Relaxed structures from a DFT study of these cases:
- a 2-atom Ag cluster on monolayer WS2
- a single Ag adatom on monolayer WS2
- a 3-atom Ag cluster on monolayer WS2
- a 4-atom Ag cluster on monolayer WS2
- a 5-atom Ag cluster on monolayer WS2
- a 6-atom Ag cluster on monolayer WS2

They can include metastable forms and reference structures, such as a clean host or a free molecule. Learned potentials proposed many of the starting structures, and made any amorphous part.

A slab (Ag5S32W16, net moment 1 μB), relaxed in r2SCAN+rVV10:
53
Lattice="12.6804 0 0 6.3402 10.9816 0 0 0 21.6" pbc="T T F"
S 1.584 0.917 1.988
S 4.761 0.917 1.997
S 7.929 0.917 2.003
S 11.091 0.92 2
S 3.173 3.664 2.002
S 6.343 3.658 2.004
S 9.512 3.655 2
S 12.68 3.66 2.004
S 4.747 6.401 2.008
S 7.918 6.402 1.996
S 11.096 6.404 1.988
S 14.271 6.407 2.002
S 6.334 9.147 1.996
S 9.512 9.152 1.987
S 12.685 9.155 1.997
S 15.849 9.155 2.004
W 11.094 8.239 3.549
W 9.512 10.979 3.549
W 6.345 0.003 3.564
W 9.511 0.004 3.568
W 12.676 0 3.553
W 1.591 2.744 3.561
W 4.758 2.743 3.564
W 7.929 2.744 3.567
W 11.093 2.744 3.57
W 6.338 5.487 3.566
W 9.508 5.487 3.553
W 12.682 5.497 3.561
W 15.843 5.486 3.572
W 7.926 8.237 3.555
W 14.265 8.24 3.564
W 17.432 8.236 3.566
S 1.581 0.904 5.107
S 4.754 0.911 5.125
S 7.927 0.916 5.132
S 11.105 0.916 5.136
S 3.173 3.651 5.137
S 6.343 3.659 5.131
S 9.515 3.668 5.136
S 12.68 3.66 5.141
S 4.754 6.406 5.133
S 7.928 6.408 5.123
S 11.084 6.408 5.107
S 14.259 6.413 5.137
S 6.343 9.152 5.123
S 9.51 9.151 5.117
S 12.676 9.153 5.125
S 15.851 9.154 5.131
Ag 13.456 1.373 7.567
Ag 2.439 3.485 7.628
Ag 11.094 5.5 7.573
Ag 13.758 5.862 7.627
Ag 12.632 3.64 8.704

A slab (Ag5S32W16, net moment 1 μB), relaxed in r2SCAN+rVV10:
53
Lattice="12.6804 0 0 6.3402 10.9816 0 0 0 21.6" pbc="T T F"
S 1.583 0.917 2.003
S 4.753 0.914 1.987
S 7.933 0.918 1.991
S 11.095 0.913 2.004
S 3.169 3.66 1.988
S 6.347 3.666 1.991
S 9.514 3.663 1.999
S 12.679 3.66 2.001
S 4.753 6.409 2.001
S 7.923 6.407 2.004
S 11.094 6.405 2.001
S 14.26 6.403 2
S 6.338 9.15 2.009
S 9.511 9.148 2.003
S 15.852 9.148 2.002
S 12.679 9.151 1.988
W 6.344 0.007 3.545
W 4.763 2.745 3.545
W 3.174 0.002 3.56
W 12.679 0 3.569
W 7.927 2.747 3.557
W 11.092 2.742 3.564
W 1.589 2.751 3.56
W 3.171 5.484 3.558
W 6.336 5.489 3.564
W 9.506 5.489 3.564
W 12.675 5.487 3.571
W 7.925 8.235 3.569
W 11.103 8.237 3.56
W 14.259 8.241 3.558
W 17.432 8.234 3.571
W 15.848 10.979 3.564
S 1.59 0.918 5.128
S 4.761 0.918 5.116
S 7.922 0.917 5.123
S 11.092 0.911 5.131
S 3.191 3.659 5.116
S 6.34 3.657 5.123
S 9.508 3.659 5.131
S 12.676 3.654 5.132
S 4.748 6.397 5.134
S 7.92 6.404 5.131
S 11.087 6.405 5.131
S 14.27 6.409 5.137
S 15.84 9.149 5.133
S 6.34 9.151 5.133
S 9.515 9.154 5.128
S 12.689 9.17 5.115
Ag 13.13 4.157 7.645
Ag 3.106 4.502 7.602
Ag 11.736 6.514 7.645
Ag 13.31 8.678 7.611
Ag 14.244 6.408 8.669

A slab (Ag5S32W16, net moment 1 μB), relaxed in r2SCAN+rVV10:
53
Lattice="12.6804 0 0 6.3402 10.9816 0 0 0 21.6" pbc="T T F"
S 1.591 0.919 2.012
S 4.752 0.91 1.997
S 7.925 0.908 1.972
S 11.103 0.919 1.999
S 3.164 3.66 1.998
S 6.336 3.658 1.985
S 9.522 3.665 1.996
S 12.684 3.657 2.013
S 4.748 6.409 1.973
S 7.935 6.413 1.997
S 11.088 6.401 2.016
S 14.258 6.402 2.002
S 12.674 9.147 2.002
S 6.347 9.156 1.999
S 9.509 9.156 2.012
S 15.85 9.15 1.988
W 9.509 0.001 3.547
W 7.936 2.732 3.537
W 6.333 5.506 3.537
W 4.755 8.235 3.547
W 0.003 0.002 3.566
W 3.173 0.003 3.575
W 6.346 0.007 3.554
W 1.589 2.747 3.575
W 4.748 2.741 3.556
W 11.097 2.742 3.57
W 3.178 5.492 3.554
W 9.496 5.482 3.571
W 12.679 5.486 3.574
W 7.922 8.239 3.57
W 11.091 8.237 3.574
W 14.267 8.237 3.559
S 1.585 0.915 5.139
S 4.777 0.927 5.142
S 7.926 0.919 5.111
S 11.091 0.909 5.127
S 9.496 3.639 5.136
S 3.192 3.673 5.142
S 6.339 3.66 5.119
S 12.68 3.659 5.139
S 4.759 6.405 5.112
S 7.899 6.404 5.136
S 11.089 6.402 5.134
S 14.273 6.409 5.126
S 6.332 9.151 5.127
S 9.509 9.152 5.138
S 12.686 9.157 5.126
S 15.854 9.153 5.115
Ag 6.175 1.804 7.397
Ag 4.633 4.434 7.408
Ag 8.504 3.238 7.521
Ag 7.045 5.728 7.506
Ag 6.496 3.748 9.234

A slab (Ag5S32W16, net moment 1 μB), relaxed in r2SCAN+rVV10:
53
Lattice="12.6804 0 0 6.3402 10.9816 0 0 0 21.6" pbc="T T F"
S 1.597 0.92 1.998
S 4.76 0.911 2.013
S 7.92 0.914 2
S 11.091 0.912 1.985
S 3.163 3.656 2.016
S 6.334 3.656 2.003
S 9.504 3.664 1.973
S 12.69 3.667 1.994
S 4.749 6.401 2.002
S 7.923 6.405 1.989
S 11.101 6.412 1.998
S 14.265 6.411 2.01
S 6.34 9.143 1.973
S 15.847 9.147 1.996
S 9.518 9.155 1.999
S 12.686 9.156 2.012
W 11.089 2.762 3.537
W 9.51 5.489 3.547
W 7.923 8.237 3.547
W 6.35 10.966 3.537
W 6.344 0.002 3.577
W 4.754 2.74 3.574
W 7.935 2.747 3.555
W 14.249 2.739 3.571
W 6.342 5.492 3.56
W 12.678 5.493 3.567
W 15.846 5.492 3.573
W 4.76 8.242 3.553
W 11.098 8.238 3.567
W 14.269 8.239 3.574
W 9.512 10.978 3.57
W 15.844 10.976 3.556
S 1.571 0.896 5.135
S 4.755 0.914 5.139
S 7.949 0.928 5.143
S 11.094 0.914 5.119
S 3.164 3.658 5.134
S 6.348 3.663 5.127
S 9.516 3.661 5.112
S 12.653 3.662 5.136
S 4.76 6.411 5.126
S 7.928 6.408 5.117
S 11.088 6.404 5.126
S 14.263 6.406 5.136
S 9.505 9.144 5.127
S 12.68 9.15 5.139
S 6.339 9.154 5.113
S 15.871 9.162 5.141
Ag 9.405 1.619 7.371
Ag 17.35 9.997 7.43
Ag 0.568 0.589 7.494
Ag 11.733 3.06 7.533
Ag 11.255 1.021 9.224

A slab (Ag5S32W16, net moment 1 μB), relaxed in PBEsol:
53
Lattice="12.5852 0 0 6.2926 10.8991 0 0 0 21.4378" pbc="T T F"
S 1.569 0.916 1.961
S 4.72 0.912 1.962
S 7.871 0.911 1.964
S 11.013 0.917 1.967
S 3.144 3.637 1.975
S 6.294 3.631 1.969
S 9.447 3.63 1.967
S 12.589 3.635 1.98
S 4.707 6.351 1.976
S 7.86 6.353 1.963
S 11.017 6.351 1.961
S 14.16 6.354 1.975
S 6.286 9.08 1.963
S 9.44 9.083 1.957
S 12.589 9.081 1.962
S 15.731 9.085 1.969
W 3.146 -0.001 3.523
W 6.296 0.002 3.527
W 9.442 0.005 3.534
W 12.582 0 3.527
W 1.578 2.723 3.546
W 4.722 2.723 3.535
W 7.871 2.725 3.534
W 11.013 2.725 3.547
W 6.29 5.447 3.537
W 9.437 5.447 3.527
W 12.586 5.455 3.546
W 7.866 8.174 3.526
W 11.011 8.174 3.523
W 14.158 8.178 3.535
W 17.301 8.174 3.537
W 15.723 5.444 3.551
S 1.565 0.895 5.096
S 4.723 0.901 5.097
S 7.866 0.908 5.101
S 11.021 0.907 5.113
S 3.155 3.623 5.122
S 6.298 3.63 5.103
S 9.442 3.641 5.113
S 12.584 3.632 5.133
S 4.72 6.358 5.108
S 7.866 6.36 5.097
S 10.996 6.358 5.096
S 14.154 6.37 5.122
S 6.294 9.082 5.097
S 9.44 9.083 5.092
S 12.581 9.089 5.097
S 15.731 9.089 5.103
Ag 13.373 1.387 7.504
Ag 11.041 5.461 7.51
Ag 2.454 3.476 7.563
Ag 13.686 5.838 7.563
Ag 12.585 3.639 8.672

A slab (Ag5S32W16, net moment 0.9 μB), relaxed in rev-vdW-DF2:
53
Lattice="12.6932 0 0 6.3466 10.9926 0 0 0 21.6218" pbc="T T F"
S 1.585 0.919 1.981
S 4.764 0.917 1.986
S 7.936 0.917 1.991
S 11.104 0.923 1.99
S 3.174 3.668 1.991
S 6.349 3.664 1.992
S 9.525 3.659 1.989
S 12.692 3.663 1.997
S 4.752 6.407 1.999
S 7.927 6.409 1.989
S 11.108 6.41 1.981
S 14.284 6.411 1.991
S 6.341 9.157 1.988
S 9.52 9.161 1.981
S 12.695 9.164 1.986
S 15.867 9.164 1.992
W 6.35 0.002 3.565
W 9.522 0.003 3.568
W 12.689 0.001 3.559
W 1.592 2.746 3.568
W 4.763 2.746 3.563
W 7.937 2.748 3.567
W 11.105 2.747 3.576
W 6.345 5.493 3.571
W 9.519 5.493 3.558
W 12.694 5.502 3.568
W 15.859 5.492 3.576
W 7.934 8.245 3.561
W 11.106 8.246 3.555
W 14.28 8.248 3.564
W 17.449 8.245 3.57
W 9.521 10.991 3.555
S 1.581 0.907 5.128
S 4.761 0.914 5.14
S 7.935 0.918 5.145
S 6.349 3.66 5.145
S 4.758 6.412 5.149
S 7.936 6.413 5.141
S 11.096 6.412 5.128
S 6.348 9.162 5.14
S 9.521 9.161 5.136
S 12.692 9.163 5.14
S 15.865 9.164 5.146
S 11.114 0.914 5.152
S 3.18 3.655 5.151
S 9.521 3.671 5.152
S 12.695 3.665 5.158
S 14.276 6.422 5.151
Ag 0.849 1.369 7.654
Ag 2.517 3.515 7.688
Ag 11.137 5.569 7.658
Ag 13.831 5.92 7.688
Ag 12.699 3.674 8.788

A slab (Ag5S32W16, net moment 0.5 μB), relaxed in PBEsol:
53
Lattice="12.5852 0 0 6.2926 10.8991 0 0 0 21.4378" pbc="T T F"
S 7.865 0.9 1.94
S 4.712 6.361 1.94
S 1.58 0.912 1.983
S 4.715 0.903 1.964
S 11.019 0.914 1.969
S 3.139 3.632 1.964
S 6.288 3.631 1.952
S 9.453 3.64 1.966
S 12.588 3.627 1.983
S 7.879 6.366 1.967
S 11.003 6.352 1.987
S 14.15 6.352 1.969
S 6.301 9.086 1.969
S 9.435 9.088 1.984
S 12.576 9.078 1.969
S 15.731 9.083 1.955
W 0.002 0.001 3.539
W 6.296 0.006 3.526
W 9.437 0.001 3.52
W 4.713 2.721 3.526
W 7.875 2.712 3.507
W 11.011 2.722 3.546
W 3.154 5.45 3.526
W 9.424 5.441 3.55
W 12.584 5.445 3.547
W 6.286 5.464 3.508
W 4.719 8.172 3.52
W 7.863 8.175 3.546
W 11.007 8.176 3.547
W 14.16 8.175 3.529
W 3.153 0.004 3.551
W 1.579 2.728 3.55
S 1.572 0.908 5.115
S 4.748 0.925 5.122
S 7.864 0.915 5.09
S 11.007 0.9 5.104
S 3.175 3.649 5.122
S 6.291 3.632 5.092
S 9.42 3.609 5.118
S 12.586 3.632 5.116
S 4.724 6.353 5.09
S 7.836 6.353 5.118
S 11.008 6.355 5.112
S 14.167 6.362 5.101
S 6.282 9.082 5.104
S 9.439 9.083 5.116
S 12.592 9.088 5.101
S 15.734 9.084 5.091
Ag 6.114 1.792 7.304
Ag 4.6 4.391 7.311
Ag 8.432 3.215 7.432
Ag 6.998 5.677 7.421
Ag 6.44 3.715 9.15

A slab (Ag5S32W16, net moment 0.9 μB), relaxed in rev-vdW-DF2:
53
Lattice="12.6932 0 0 6.3466 10.9926 0 0 0 21.6218" pbc="T T F"
S 1.59 0.918 1.989
S 4.76 0.92 1.989
S 7.931 0.919 1.983
S 11.108 0.919 1.986
S 3.177 3.662 1.989
S 6.348 3.665 1.997
S 9.52 3.668 1.993
S 12.695 3.663 1.992
S 4.761 6.408 1.984
S 7.936 6.411 1.993
S 11.099 6.408 1.998
S 14.275 6.41 1.99
S 6.35 9.16 1.986
S 9.52 9.162 1.992
S 12.689 9.157 1.99
S 15.867 9.161 1.982
W 0.004 0.002 3.561
W 3.175 0.004 3.566
W 6.343 -0.001 3.56
W 9.521 -0.001 3.555
W 1.591 2.748 3.566
W 4.758 2.747 3.573
W 7.938 2.747 3.57
W 11.11 2.747 3.565
W 3.17 5.493 3.561
W 6.348 5.501 3.57
W 9.513 5.493 3.575
W 12.692 5.493 3.57
W 4.76 8.246 3.555
W 7.934 8.248 3.565
W 11.103 8.245 3.57
W 14.281 8.245 3.563
S 1.588 0.917 5.143
S 7.93 0.905 5.129
S 11.109 0.912 5.139
S 12.698 3.661 5.145
S 4.749 6.415 5.13
S 11.105 6.411 5.149
S 14.281 6.414 5.141
S 6.344 9.165 5.139
S 9.52 9.166 5.145
S 12.695 9.161 5.141
S 15.869 9.162 5.136
S 4.764 0.915 5.15
S 3.174 3.668 5.15
S 6.345 3.663 5.159
S 9.527 3.658 5.15
S 7.932 6.422 5.151
Ag 7.301 1.371 7.695
Ag 8.918 3.549 7.701
Ag 4.84 5.62 7.697
Ag 7.533 5.943 7.703
Ag 6.391 3.681 8.743

A slab (Ag6S32W16), relaxed in r2SCAN+rVV10:
54
Lattice="12.6804 0 0 6.3402 10.9816 0 0 0 21.6" pbc="T T F"
S 1.584 0.917 2.005
S 4.755 0.917 2.003
S 7.925 0.919 2.004
S 11.098 0.918 2.006
S 3.169 3.652 1.992
S 6.342 3.659 2.007
S 9.511 3.662 2.015
S 12.682 3.66 2.008
S 4.76 6.401 1.99
S 7.929 6.407 2.008
S 11.094 6.405 2.006
S 14.266 6.405 1.99
S 6.346 9.154 1.993
S 9.51 9.153 2.003
S 12.676 9.152 1.987
S 15.85 9.156 1.988
W 3.168 5.489 3.545
W 14.265 8.235 3.544
W 17.431 8.233 3.543
W 3.169 0 3.572
W 1.586 2.746 3.566
W 4.751 2.745 3.564
W 7.922 2.744 3.572
W 11.096 2.745 3.572
W 6.338 5.492 3.564
W 9.511 5.493 3.573
W 12.683 5.493 3.565
W 7.923 8.239 3.565
W 11.097 8.238 3.56
W 6.338 10.977 3.564
W 12.679 10.975 3.558
W 15.849 10.979 3.56
S 1.581 0.917 5.128
S 4.761 0.914 5.132
S 7.924 0.908 5.128
S 11.094 0.91 5.131
S 3.173 3.671 5.119
S 6.336 3.663 5.132
S 9.511 3.661 5.132
S 12.684 3.664 5.134
S 4.749 6.409 5.114
S 7.922 6.41 5.132
S 11.101 6.413 5.131
S 14.273 6.411 5.118
S 6.331 9.143 5.117
S 9.514 9.149 5.133
S 12.689 9.147 5.113
S 15.851 9.145 5.112
Ag 3.414 2.932 7.62
Ag 7.101 9.306 7.608
Ag 12.105 9.489 7.584
Ag 1.972 0.694 7.914
Ag 4.635 0.74 8.522
Ag 9.606 9.352 8.52

A slab (Ag6S32W16), relaxed in r2SCAN+rVV10:
54
Lattice="12.6804 0 0 6.3402 10.9816 0 0 0 21.6" pbc="T T F"
S 1.586 0.917 2.001
S 4.752 0.92 2.001
S 7.925 0.918 1.99
S 11.099 0.919 1.999
S 3.172 3.657 2.003
S 6.338 3.662 2.002
S 9.511 3.663 2.001
S 12.68 3.658 2.002
S 4.76 6.401 1.996
S 7.925 6.404 2.004
S 11.09 6.401 1.999
S 14.265 6.402 1.994
S 6.346 9.154 1.999
S 9.506 9.154 2.001
S 12.677 9.151 1.992
S 15.853 9.152 1.99
W 0.003 0.003 3.563
W 3.168 0.003 3.565
W 6.338 -0.001 3.554
W 9.513 -0.001 3.553
W 1.585 2.744 3.565
W 4.757 2.746 3.572
W 7.926 2.745 3.559
W 11.094 2.746 3.568
W 3.168 5.489 3.559
W 6.343 5.489 3.568
W 9.506 5.487 3.568
W 12.683 5.488 3.559
W 4.757 8.24 3.553
W 7.926 8.237 3.567
W 11.094 8.24 3.556
W 14.265 8.236 3.555
S 1.585 0.916 5.131
S 4.758 0.913 5.131
S 7.925 0.908 5.106
S 11.094 0.913 5.128
S 3.169 3.663 5.133
S 6.342 3.655 5.143
S 9.51 3.653 5.14
S 12.68 3.661 5.132
S 4.748 6.41 5.112
S 7.924 6.41 5.141
S 11.101 6.408 5.115
S 14.266 6.409 5.125
S 6.337 9.153 5.128
S 9.512 9.153 5.13
S 12.682 9.151 5.122
S 15.85 9.151 5.12
Ag 7.85 1.535 7.602
Ag 5.236 5.805 7.592
Ag 10.582 5.775 7.585
Ag 7.91 5.941 7.843
Ag 9.262 3.636 8.46
Ag 6.539 3.675 8.509

A slab (Ag6S32W16), relaxed in r2SCAN+rVV10:
54
Lattice="12.6804 0 0 6.3402 10.9816 0 0 0 21.6" pbc="T T F"
S 1.587 0.915 2.003
S 4.754 0.916 2.005
S 7.924 0.91 2.001
S 11.098 0.91 2
S 3.172 3.659 2.004
S 6.333 3.657 1.997
S 9.509 3.657 1.991
S 12.686 3.657 1.993
S 4.75 6.406 2.002
S 7.922 6.408 1.992
S 11.098 6.408 1.991
S 14.272 6.406 2
S 6.337 9.155 2.002
S 9.51 9.159 1.996
S 12.684 9.155 2.001
S 15.852 9.151 2
W 0.002 0.001 3.57
W 3.17 0.004 3.569
W 6.34 0 3.569
W 1.587 2.744 3.565
W 4.751 2.743 3.57
W 7.927 2.743 3.555
W 11.093 2.743 3.553
W 3.17 5.489 3.57
W 6.339 5.494 3.556
W 9.51 5.491 3.553
W 12.681 5.494 3.553
W 7.922 8.236 3.556
W 11.099 8.236 3.555
W 14.268 8.237 3.563
W 17.434 8.237 3.564
W 15.851 10.979 3.563
S 1.581 0.916 5.144
S 4.759 0.912 5.144
S 7.928 0.917 5.129
S 11.094 0.918 5.129
S 3.167 3.664 5.144
S 6.348 3.665 5.112
S 9.511 3.662 5.12
S 12.673 3.665 5.106
S 4.758 6.406 5.131
S 7.928 6.405 5.122
S 11.094 6.405 5.12
S 14.262 6.406 5.129
S 6.342 9.149 5.13
S 9.51 9.143 5.111
S 12.68 9.148 5.129
S 15.851 9.151 5.131
Ag 13.226 3.325 7.602
Ag 5.667 3.406 7.609
Ag 9.352 9.846 7.607
Ag 4.448 1.072 8.079
Ag 3.106 3.43 8.35
Ag 1.734 1.068 8.386

A slab (Ag6S32W16), relaxed in r2SCAN+rVV10:
54
Lattice="12.6804 0 0 6.3402 10.9816 0 0 0 21.6" pbc="T T F"
S 1.59 0.915 1.996
S 4.756 0.914 2.003
S 7.929 0.921 1.992
S 11.1 0.916 1.995
S 3.171 3.657 1.996
S 6.34 3.659 2
S 9.503 3.661 2.006
S 12.679 3.661 2.001
S 4.754 6.405 1.995
S 7.925 6.407 2.001
S 11.091 6.411 2.006
S 14.267 6.403 1.997
S 12.679 9.144 1.994
S 15.85 9.15 1.992
S 6.341 9.153 1.995
S 9.511 9.154 2.001
W 0.003 0 3.558
W 1.587 2.743 3.56
W 4.755 2.749 3.565
W 7.917 2.744 3.568
W 11.094 2.743 3.563
W 3.171 5.489 3.558
W 6.336 5.494 3.559
W 9.506 5.493 3.568
W 12.682 5.492 3.563
W 4.755 8.237 3.556
W 7.921 8.239 3.559
W 11.091 8.244 3.567
W 14.27 8.232 3.556
W 9.508 10.98 3.568
W 12.692 10.975 3.555
W 15.856 10.98 3.553
S 1.588 0.92 5.13
S 4.764 0.913 5.146
S 7.934 0.906 5.117
S 11.097 0.913 5.124
S 3.167 3.654 5.13
S 6.327 3.669 5.135
S 9.509 3.66 5.131
S 12.68 3.661 5.126
S 4.753 6.409 5.125
S 7.921 6.409 5.127
S 11.096 6.407 5.131
S 14.268 6.403 5.125
S 12.69 9.148 5.118
S 6.337 9.152 5.126
S 9.496 9.158 5.136
S 15.854 9.151 5.122
Ag 3.121 1.904 7.51
Ag 5.651 3.029 7.642
Ag 9.695 10.113 7.648
Ag 7.426 0.948 7.662
Ag 12.376 9.571 7.662
Ag 5.078 0.743 8.958

A slab (Ag6S32W16), relaxed in r2SCAN+rVV10:
54
Lattice="12.6804 0 0 6.3402 10.9816 0 0 0 21.6" pbc="T T F"
S 1.586 0.916 2
S 4.754 0.917 1.995
S 7.924 0.914 1.99
S 11.097 0.91 1.992
S 3.166 3.663 1.994
S 6.336 3.663 1.995
S 9.508 3.667 1.992
S 12.678 3.659 2.003
S 4.757 6.407 2.002
S 7.932 6.407 2.008
S 11.097 6.405 2.002
S 14.264 6.402 1.996
S 12.681 9.149 1.996
S 15.849 9.146 1.996
S 6.344 9.156 2.007
S 9.512 9.151 2.003
W 3.175 0.002 3.561
W 6.34 0 3.556
W 12.683 0.008 3.566
W 1.589 2.744 3.564
W 4.752 2.746 3.556
W 7.921 2.744 3.551
W 11.083 2.739 3.556
W 6.341 5.489 3.565
W 9.518 5.489 3.567
W 12.681 5.493 3.566
W 15.848 5.489 3.56
W 7.929 8.239 3.569
W 11.1 8.239 3.561
W 14.264 8.234 3.558
W 17.434 8.238 3.565
W 15.846 10.977 3.553
S 1.598 0.923 5.135
S 4.76 0.917 5.125
S 7.923 0.915 5.12
S 11.083 0.91 5.118
S 3.166 3.666 5.13
S 6.34 3.657 5.122
S 9.5 3.652 5.118
S 12.673 3.655 5.146
S 4.755 6.406 5.128
S 7.927 6.405 5.132
S 11.109 6.412 5.137
S 14.268 6.399 5.131
S 6.34 9.155 5.131
S 9.515 9.154 5.129
S 12.684 9.155 5.126
S 15.847 9.151 5.125
Ag 14.349 4.606 7.499
Ag 1.397 1.847 7.631
Ag 11.823 5.755 7.628
Ag 11.394 1.323 7.669
Ag 10.025 3.695 7.668
Ag 12.379 3.472 8.954

A slab (Ag6S32W16), relaxed in PBEsol:
54
Lattice="12.5852 0 0 6.2926 10.8991 0 0 0 21.4378" pbc="T T F"
S 1.573 0.91 1.966
S 4.718 0.913 1.967
S 7.866 0.911 1.96
S 11.014 0.913 1.967
S 3.149 3.63 1.969
S 6.292 3.637 1.971
S 9.44 3.638 1.97
S 12.583 3.63 1.969
S 4.727 6.353 1.969
S 7.866 6.356 1.977
S 11.004 6.353 1.97
S 14.158 6.354 1.961
S 6.298 9.082 1.97
S 9.434 9.082 1.97
S 12.581 9.083 1.961
S 15.736 9.083 1.961
W 0.003 0.004 3.534
W 3.144 0.004 3.534
W 6.29 0 3.527
W 9.441 0 3.528
W 1.573 2.723 3.534
W 4.721 2.726 3.541
W 7.866 2.725 3.531
W 11.01 2.726 3.541
W 3.144 5.447 3.531
W 6.296 5.447 3.544
W 9.435 5.446 3.545
W 12.587 5.447 3.531
W 4.721 8.177 3.531
W 7.866 8.175 3.544
W 11.01 8.177 3.531
W 14.158 8.175 3.527
S 1.573 0.91 5.105
S 4.72 0.906 5.104
S 7.865 0.905 5.088
S 11.012 0.907 5.104
S 3.145 3.634 5.106
S 6.293 3.624 5.122
S 9.438 3.624 5.122
S 12.587 3.634 5.106
S 4.711 6.357 5.096
S 7.865 6.36 5.126
S 11.02 6.357 5.097
S 14.158 6.361 5.098
S 6.289 9.088 5.105
S 9.442 9.089 5.105
S 12.587 9.083 5.097
S 15.729 9.083 5.097
Ag 7.837 1.573 7.497
Ag 5.192 5.658 7.491
Ag 10.527 5.655 7.49
Ag 7.86 5.801 7.684
Ag 9.212 3.605 8.527
Ag 6.504 3.618 8.555

A slab (Ag6S32W16), relaxed in rev-vdW-DF2:
54
Lattice="12.6932 0 0 6.3466 10.9926 0 0 0 21.6218" pbc="T T F"
S 1.587 0.918 1.989
S 4.759 0.92 1.991
S 7.933 0.92 1.984
S 11.108 0.921 1.991
S 3.176 3.661 1.992
S 6.347 3.666 1.995
S 9.52 3.666 1.995
S 12.691 3.661 1.992
S 4.765 6.408 1.988
S 7.933 6.409 1.996
S 11.101 6.408 1.988
S 14.28 6.409 1.985
S 6.351 9.162 1.989
S 9.516 9.162 1.989
S 12.691 9.162 1.984
S 15.869 9.162 1.983
W 0.003 0.003 3.564
W 3.171 0.002 3.565
W 6.345 0 3.56
W 9.522 0 3.56
W 1.587 2.746 3.567
W 4.761 2.749 3.573
W 7.934 2.748 3.568
W 11.105 2.749 3.573
W 3.171 5.494 3.562
W 6.349 5.494 3.573
W 9.517 5.494 3.574
W 12.695 5.494 3.562
W 4.761 8.248 3.558
W 7.933 8.245 3.569
W 11.105 8.248 3.558
W 14.28 8.244 3.559
S 1.586 0.916 5.145
S 4.759 0.913 5.145
S 7.933 0.91 5.128
S 11.107 0.913 5.145
S 3.172 3.665 5.146
S 12.696 3.665 5.146
S 4.752 6.416 5.13
S 11.114 6.416 5.13
S 14.28 6.415 5.14
S 6.345 9.163 5.143
S 9.522 9.163 5.143
S 12.694 9.159 5.138
S 15.866 9.159 5.138
S 6.346 3.66 5.159
S 9.52 3.659 5.159
S 7.933 6.417 5.156
Ag 7.916 1.526 7.692
Ag 5.24 5.886 7.68
Ag 10.629 5.883 7.679
Ag 7.934 6.012 7.927
Ag 6.548 3.699 8.523
Ag 9.314 3.688 8.495

A slab (Ag6S32W16), relaxed in PBEsol:
54
Lattice="12.5852 0 0 6.2926 10.8991 0 0 0 21.4378" pbc="T T F"
S 1.571 0.91 1.971
S 4.717 0.91 1.962
S 7.866 0.908 1.958
S 11.016 0.904 1.967
S 3.14 3.633 1.963
S 6.288 3.635 1.963
S 9.437 3.639 1.967
S 12.581 3.631 1.975
S 4.722 6.359 1.966
S 7.874 6.358 1.975
S 11.013 6.355 1.971
S 14.155 6.353 1.962
S 6.297 9.09 1.975
S 9.44 9.083 1.969
S 12.586 9.079 1.962
S 15.731 9.078 1.962
W 0.004 0.008 3.544
W 3.15 0.003 3.533
W 6.293 0 3.526
W 1.575 2.724 3.54
W 4.716 2.725 3.529
W 7.859 2.723 3.527
W 11.001 2.718 3.536
W 6.293 5.448 3.535
W 9.448 5.449 3.544
W 15.73 5.449 3.529
W 12.586 5.451 3.541
W 7.87 8.177 3.54
W 11.017 8.176 3.533
W 14.157 8.171 3.529
W 17.303 8.176 3.534
W 15.727 10.894 3.527
S 1.589 0.919 5.118
S 4.726 0.909 5.099
S 7.861 0.906 5.096
S 10.999 0.901 5.102
S 3.14 3.642 5.108
S 6.289 3.63 5.099
S 9.426 3.625 5.102
S 12.579 3.629 5.128
S 14.163 6.349 5.108
S 4.719 6.358 5.1
S 7.865 6.357 5.107
S 11.029 6.366 5.119
S 6.292 9.083 5.106
S 9.444 9.085 5.103
S 12.589 9.088 5.099
S 15.727 9.081 5.098
Ag 14.239 4.576 7.4
Ag 1.385 1.835 7.55
Ag 11.734 5.723 7.546
Ag 11.304 1.322 7.595
Ag 9.95 3.677 7.593
Ag 12.29 3.457 8.875

A slab (Ag6S32W16), relaxed in rev-vdW-DF2:
54
Lattice="12.6932 0 0 6.3466 10.9926 0 0 0 21.6218" pbc="T T F"
S 1.586 0.918 1.992
S 4.758 0.917 1.985
S 7.932 0.915 1.981
S 11.11 0.911 1.985
S 3.168 3.665 1.985
S 6.342 3.666 1.986
S 9.517 3.67 1.985
S 12.69 3.662 1.996
S 4.763 6.414 1.992
S 7.94 6.414 1.999
S 11.108 6.411 1.992
S 14.278 6.407 1.985
S 6.351 9.166 1.999
S 9.52 9.161 1.993
S 12.693 9.159 1.985
S 15.866 9.156 1.986
W 0.004 0.008 3.571
W 3.177 0.002 3.565
W 6.346 0 3.558
W 1.59 2.747 3.571
W 4.757 2.748 3.56
W 7.927 2.746 3.556
W 11.096 2.742 3.563
W 6.348 5.495 3.568
W 9.528 5.496 3.572
W 12.694 5.499 3.571
W 15.865 5.495 3.562
W 7.938 8.247 3.574
W 11.11 8.247 3.565
W 14.278 8.242 3.559
W 17.452 8.246 3.567
W 15.862 10.988 3.556
S 4.765 0.918 5.141
S 7.93 0.914 5.136
S 11.095 0.911 5.134
S 3.17 3.671 5.144
S 6.343 3.661 5.14
S 9.509 3.656 5.134
S 4.76 6.412 5.142
S 7.934 6.411 5.148
S 14.284 6.406 5.144
S 6.346 9.162 5.148
S 9.525 9.163 5.146
S 12.697 9.164 5.141
S 15.862 9.159 5.139
S 1.599 0.926 5.152
S 12.687 3.661 5.165
S 11.121 6.419 5.152
Ag 14.34 4.605 7.585
Ag 11.35 1.286 7.737
Ag 1.375 1.812 7.716
Ag 9.966 3.692 7.737
Ag 11.788 5.777 7.715
Ag 12.34 3.457 9.022
